Relaxed structures from a DFT study of iPr-dad adsorbed on Ni/Si-terminated NiSi(111)

They can include metastable forms and reference structures, such as a clean host or a free molecule. Learned potentials proposed many of the starting structures, and made any amorphous part.

A slab (C8H16N2Ni56Si64), relaxed in rev-vdW-DF2 with the first 68 atoms held:
146
Lattice="12.7812 0 0 -2.3901 12.0786 0 0 0 25" pbc="T T F"
Si 12.391 1.375 6
Si 5.402 4.395 6
Si 11.195 7.415 6
Si 4.207 10.434 6
Ni 7.761 0.351 6.214
Ni 0.773 3.371 6.214
Ni 6.566 6.391 6.214
Ni -0.422 9.41 6.214
Si 2.795 2.331 6.349
Si 8.588 5.351 6.349
Si 1.6 8.37 6.349
Si 7.393 11.39 6.349
Si 8.068 2.721 6.425
Si 1.08 5.741 6.425
Si 6.873 8.76 6.425
Si -0.115 11.78 6.425
Ni 10.09 1.681 6.56
Ni 3.102 4.701 6.56
Ni 8.895 7.721 6.56
Ni 1.907 10.74 6.56
Si 5.46 0.657 6.774
Si 11.253 3.677 6.774
Si 4.265 6.697 6.774
Si 10.058 9.716 6.774
Ni 4.741 2.824 7.511
Ni 10.534 5.844 7.511
Ni 3.546 8.863 7.511
Ni 9.339 11.883 7.511
Ni 1.213 1.257 7.78
Ni 7.007 4.277 7.78
Ni 0.018 7.296 7.78
Ni 5.811 10.316 7.78
Si 7.483 0.404 8.517
Si 0.494 3.424 8.517
Si 6.288 6.443 8.517
Si -0.701 9.463 8.517
Ni 8.646 2.4 8.731
Ni 1.658 5.42 8.731
Ni 7.451 8.439 8.731
Ni 0.463 11.459 8.731
Si 10.668 1.36 8.866
Si 3.16 1.75 8.942
Si 3.68 4.379 8.866
Si 8.953 4.77 8.942
Si 9.473 7.399 8.866
Si 1.965 7.789 8.942
Si 2.485 10.419 8.866
Si 7.758 10.809 8.942
Ni 5.182 0.71 9.077
Ni 10.975 3.73 9.077
Ni 3.987 6.749 9.077
Ni 9.78 9.769 9.077
Si 6.345 2.706 9.291
Si -0.643 5.725 9.291
Si 5.15 8.745 9.291
Si -1.838 11.765 9.291
Ni -0.167 1.853 10.028
Ni 5.627 4.873 10.028
Ni -1.362 7.892 10.028
Ni 4.432 10.912 10.028
Ni 9.087 0.286 10.296
Ni 2.099 3.305 10.296
Ni 7.892 6.325 10.296
Ni 0.903 9.345 10.296
Si 8.368 2.453 11.033
Si 1.38 5.472 11.033
Si 7.173 8.492 11.033
Si 0.185 11.512 11.033
Ni 9.507 4.439 11.224
Ni 2.527 7.458 11.226
Ni 8.335 10.501 11.253
Si 5.707 0.361 11.412
Ni 3.726 1.456 11.357
Si 11.503 3.368 11.421
Si 4.529 6.37 11.424
Si 10.333 9.42 11.406
Si 2.845 9.808 11.432
Si 11.009 0.789 11.493
Si 4.083 3.769 11.523
Si 9.819 6.812 11.49
Ni 6.105 2.716 11.631
Ni -0.945 5.752 11.569
Ni 4.853 8.741 11.556
Ni -2.145 11.803 11.598
Si 6.066 10.728 11.729
Si 1.415 1.714 11.771
Si 7.22 4.779 11.76
Si 0.243 7.748 11.793
Ni 7.678 0.803 12.499
Ni 0.67 3.891 12.505
Ni 6.462 6.944 12.534
Ni -0.516 9.921 12.518
Ni 1.713 11.302 12.804
Ni 9.859 2.336 12.897
Ni 2.948 5.297 12.86
Ni 8.752 8.38 12.857
Si 9.189 4.441 13.604
Si 2.183 7.34 13.634
Ni 11.433 0.445 13.747
Ni 10.294 6.501 13.735
Ni 3.274 9.428 13.664
Si 7.965 10.405 13.653
Si 7.193 2.626 13.827
Ni 4.626 3.261 13.779
Si 3.372 1.093 13.888
Ni 6.838 4.793 13.938
Si -0.573 5.325 13.94
Ni 5.627 10.555 13.885
Si 3.674 11.719 13.88
Ni 1.047 1.538 13.985
Si 11.89 2.81 14.037
Si 2.321 3.424 14.011
Ni -0.156 7.607 13.99
Si 5.178 8.304 13.964
Si 10.712 8.864 14.032
Si -1.809 11.35 13.955
Si 4.854 5.811 14.055
Si 9.201 0.502 14.232
Si 1.071 9.536 14.236
Si 8.07 6.652 14.254
N 4.555 1.657 15.23
C 5.793 0.839 15.382
C 7.104 1.671 15.508
N 8.301 0.848 15.709
H 3.004 2.591 16.249
H 5.691 0.189 16.272
H 7.035 2.406 16.325
C 3.91 2.031 16.541
H 2.826 0.142 16.689
H 8.148 11.59 16.691
H 5.144 3.808 16.805
H 10.477 2.053 16.949
H 6.662 10.639 16.967
C 8.771 0.717 17.101
C 3.437 0.804 17.323
C 7.219 11.533 17.283
H 8.959 2.885 17.372
C 4.759 2.965 17.398
C 9.546 1.968 17.533
H 4.271 0.219 17.739
H 7.864 0.624 17.729
H 5.605 2.437 17.866
H 2.814 1.133 18.169
H 4.138 3.37 18.212
H 7.503 11.42 18.339
H 9.809 1.914 18.6

A slab (C8H16N2Ni56Si64), relaxed in rev-vdW-DF2 with the first 68 atoms held:
146
Lattice="12.7812 0 0 -2.3901 12.0786 0 0 0 25" pbc="T T F"
Si 12.391 1.375 6
Si 5.402 4.395 6
Si 11.195 7.415 6
Si 4.207 10.434 6
Ni 7.761 0.351 6.214
Ni 0.773 3.371 6.214
Ni 6.566 6.391 6.214
Ni -0.422 9.41 6.214
Si 2.795 2.331 6.349
Si 8.588 5.351 6.349
Si 1.6 8.37 6.349
Si 7.393 11.39 6.349
Si 8.068 2.721 6.425
Si 1.08 5.741 6.425
Si 6.873 8.76 6.425
Si -0.115 11.78 6.425
Ni 10.09 1.681 6.56
Ni 3.102 4.701 6.56
Ni 8.895 7.721 6.56
Ni 1.907 10.74 6.56
Si 5.46 0.657 6.774
Si 11.253 3.677 6.774
Si 4.265 6.697 6.774
Si 10.058 9.716 6.774
Ni 4.741 2.824 7.511
Ni 10.534 5.844 7.511
Ni 3.546 8.863 7.511
Ni 9.339 11.883 7.511
Ni 1.213 1.257 7.78
Ni 7.007 4.277 7.78
Ni 0.018 7.296 7.78
Ni 5.811 10.316 7.78
Si 7.483 0.404 8.517
Si 0.494 3.424 8.517
Si 6.288 6.443 8.517
Si -0.701 9.463 8.517
Ni 8.646 2.4 8.731
Ni 1.658 5.42 8.731
Ni 7.451 8.439 8.731
Ni 0.463 11.459 8.731
Si 10.668 1.36 8.866
Si 3.16 1.75 8.942
Si 3.68 4.379 8.866
Si 8.953 4.77 8.942
Si 9.473 7.399 8.866
Si 1.965 7.789 8.942
Si 2.485 10.419 8.866
Si 7.758 10.809 8.942
Ni 5.182 0.71 9.077
Ni 10.975 3.73 9.077
Ni 3.987 6.749 9.077
Ni 9.78 9.769 9.077
Si 6.345 2.706 9.291
Si -0.643 5.725 9.291
Si 5.15 8.745 9.291
Si -1.838 11.765 9.291
Ni -0.167 1.853 10.028
Ni 5.627 4.873 10.028
Ni -1.362 7.892 10.028
Ni 4.432 10.912 10.028
Ni 9.087 0.286 10.296
Ni 2.099 3.305 10.296
Ni 7.892 6.325 10.296
Ni 0.903 9.345 10.296
Si 8.368 2.453 11.033
Si 1.38 5.472 11.033
Si 7.173 8.492 11.033
Si 0.185 11.512 11.033
Ni 3.726 1.42 11.229
Ni 9.523 4.44 11.234
Ni 8.338 10.478 11.213
Ni 2.536 7.489 11.258
Si 5.747 0.372 11.407
Si 11.53 3.368 11.417
Si 4.544 6.406 11.412
Si 9.826 6.807 11.444
Si 10.342 9.433 11.411
Si 11.028 0.747 11.49
Si 4.028 3.791 11.491
Si 2.849 9.85 11.453
Ni 6.052 2.741 11.57
Ni -0.929 5.745 11.578
Ni 4.864 8.788 11.581
Ni -2.112 11.79 11.575
Si 0.257 7.74 11.734
Si 1.441 1.737 11.778
Si 7.231 4.742 11.793
Si 6.058 10.782 11.788
Ni 7.691 0.886 12.541
Ni 0.688 3.908 12.535
Ni 6.484 6.922 12.533
Ni -0.562 9.964 12.678
Ni 8.747 8.327 12.846
Ni 1.748 11.393 12.844
Ni 9.938 2.291 12.851
Ni 2.956 5.358 12.856
Si 3.389 1.378 13.626
Si 9.178 4.331 13.633
Si 8.044 10.404 13.608
Ni 11.559 0.428 13.726
Ni 4.513 3.479 13.722
Ni 10.291 6.428 13.66
Si 2.257 7.406 13.672
Ni 3.312 9.504 13.673
Si 6.446 2.341 13.937
Ni -0.096 7.506 13.896
Si 5.265 8.389 13.947
Ni 1.063 1.72 13.969
Si 11.866 2.813 14.029
Ni 6.836 4.617 13.988
Si -0.613 5.265 13.981
Si 4.912 5.862 14.023
Si 10.723 8.688 13.98
Ni 5.652 10.662 13.969
Si -1.535 11.581 14.023
Si 3.716 11.893 13.964
Si 9.313 0.472 14.242
Si 8.085 6.524 14.225
Si 1.089 9.547 14.201
Si 2.303 3.592 14.25
N 10.763 9.335 15.607
C -1.495 10.66 15.851
N 0.911 10.147 15.965
H 2.981 10.063 16.028
H 9.785 7.666 16.303
H 8.132 9.528 16.377
C -0.156 10.77 16.409
H -2.19 11.279 16.442
C 10.095 8.641 16.726
H 4.671 0.284 16.828
C 2.172 10.185 16.771
H 2.055 8.039 17.118
C 8.833 9.36 17.208
H -0.014 11.477 17.235
H -0.834 7.803 17.496
C 2.404 11.501 17.502
C 2.197 8.967 17.692
H 9.062 10.334 17.67
C 11.072 8.357 17.866
H 3.44 11.511 17.872
H 8.322 8.747 17.966
H 3.17 8.91 18.201
H -1.361 9.292 18.336
H 1.745 11.628 18.374
H 1.404 9.031 18.453
H 10.58 7.757 18.647

A slab (C8H16N2Ni56Si64), relaxed in rev-vdW-DF2 with the first 68 atoms held:
146
Lattice="12.7812 0 0 -2.3901 12.0786 0 0 0 25" pbc="T T F"
Si 12.391 1.375 6
Si 5.402 4.395 6
Si 11.195 7.415 6
Si 4.207 10.434 6
Ni 7.761 0.351 6.214
Ni 0.773 3.371 6.214
Ni 6.566 6.391 6.214
Ni -0.422 9.41 6.214
Si 2.795 2.331 6.349
Si 8.588 5.351 6.349
Si 1.6 8.37 6.349
Si 7.393 11.39 6.349
Si 8.068 2.721 6.425
Si 1.08 5.741 6.425
Si 6.873 8.76 6.425
Si -0.115 11.78 6.425
Ni 10.09 1.681 6.56
Ni 3.102 4.701 6.56
Ni 8.895 7.721 6.56
Ni 1.907 10.74 6.56
Si 5.46 0.657 6.774
Si 11.253 3.677 6.774
Si 4.265 6.697 6.774
Si 10.058 9.716 6.774
Ni 4.741 2.824 7.511
Ni 10.534 5.844 7.511
Ni 3.546 8.863 7.511
Ni 9.339 11.883 7.511
Ni 1.213 1.257 7.78
Ni 7.007 4.277 7.78
Ni 0.018 7.296 7.78
Ni 5.811 10.316 7.78
Si 7.483 0.404 8.517
Si 0.494 3.424 8.517
Si 6.288 6.443 8.517
Si -0.701 9.463 8.517
Ni 8.646 2.4 8.731
Ni 1.658 5.42 8.731
Ni 7.451 8.439 8.731
Ni 0.463 11.459 8.731
Si 10.668 1.36 8.866
Si 3.16 1.75 8.942
Si 3.68 4.379 8.866
Si 8.953 4.77 8.942
Si 9.473 7.399 8.866
Si 1.965 7.789 8.942
Si 2.485 10.419 8.866
Si 7.758 10.809 8.942
Ni 5.182 0.71 9.077
Ni 10.975 3.73 9.077
Ni 3.987 6.749 9.077
Ni 9.78 9.769 9.077
Si 6.345 2.706 9.291
Si -0.643 5.725 9.291
Si 5.15 8.745 9.291
Si -1.838 11.765 9.291
Ni -0.167 1.853 10.028
Ni 5.627 4.873 10.028
Ni -1.362 7.892 10.028
Ni 4.432 10.912 10.028
Ni 9.087 0.286 10.296
Ni 2.099 3.305 10.296
Ni 7.892 6.325 10.296
Ni 0.903 9.345 10.296
Si 8.368 2.453 11.033
Si 1.38 5.472 11.033
Si 7.173 8.492 11.033
Si 0.185 11.512 11.033
Ni 2.518 7.458 11.225
Ni 8.32 10.479 11.228
Ni 3.737 1.441 11.258
Si 5.732 0.356 11.407
Si 11.025 0.751 11.434
Si 11.493 3.381 11.411
Ni 9.513 4.484 11.377
Si 4.513 6.384 11.422
Si 10.321 9.391 11.424
Si 4.021 3.806 11.491
Si 9.886 6.796 11.515
Si 2.831 9.829 11.489
Ni 6.035 2.737 11.601
Ni -0.883 5.73 11.622
Ni 4.848 8.77 11.569
Ni -2.136 11.763 11.556
Si 1.47 1.67 11.726
Si 7.199 4.721 11.759
Si 0.233 7.793 11.761
Si 6.036 10.765 11.793
Ni 7.667 0.854 12.512
Ni 0.687 3.827 12.498
Ni 6.457 6.908 12.504
Ni -0.523 9.959 12.53
Ni 9.889 2.243 12.814
Ni 2.878 5.352 12.889
Ni 8.746 8.318 12.859
Ni 1.762 11.393 12.858
Si 2.196 7.448 13.608
Si 7.972 10.352 13.639
Ni 11.453 0.36 13.661
Si 3.363 1.335 13.669
Ni 4.439 3.45 13.747
Ni 3.303 9.509 13.733
Ni 10.448 6.231 13.762
Ni 1.031 1.484 13.877
Si 11.865 2.649 13.859
Si 0.175 5.632 13.851
Si 8.156 6.373 13.893
Ni -0.152 7.803 13.941
Si 5.217 8.335 13.942
Si 6.361 2.266 13.956
Si 9.17 4.084 13.965
Ni 6.831 4.53 13.98
Si 4.902 5.815 14.044
Si 10.653 8.836 14.046
Ni 5.636 10.615 13.991
Si -1.811 11.32 13.962
Si 3.726 11.869 14.031
Si 9.249 0.468 14.236
Si 2.207 3.519 14.216
Si 1.081 9.662 14.253
N 10.377 4.66 15.275
C 11.604 3.814 15.374
C 0.117 4.663 15.537
N 1.349 3.889 15.703
H 11.494 3.137 16.246
H 0.011 5.386 16.366
H 9.897 7.166 16.437
H 8.269 6.415 16.48
C 9.933 5 16.692
H 8.059 3.898 16.769
H 3.192 5.543 16.825
H 2.823 3.089 16.899
C 9.292 6.367 16.89
C 1.956 3.761 17.041
H 9.491 2.89 17.105
C 9.046 3.886 17.257
H 10.874 5.02 17.268
C 2.487 5.106 17.549
H 0.652 2.13 17.652
H 1.671 5.827 17.713
C 1 3.102 18.033
H 9.214 6.563 17.971
H 0.121 3.74 18.223
H 8.897 4.031 18.337
H 3.012 4.972 18.506
H 1.503 2.939 18.997
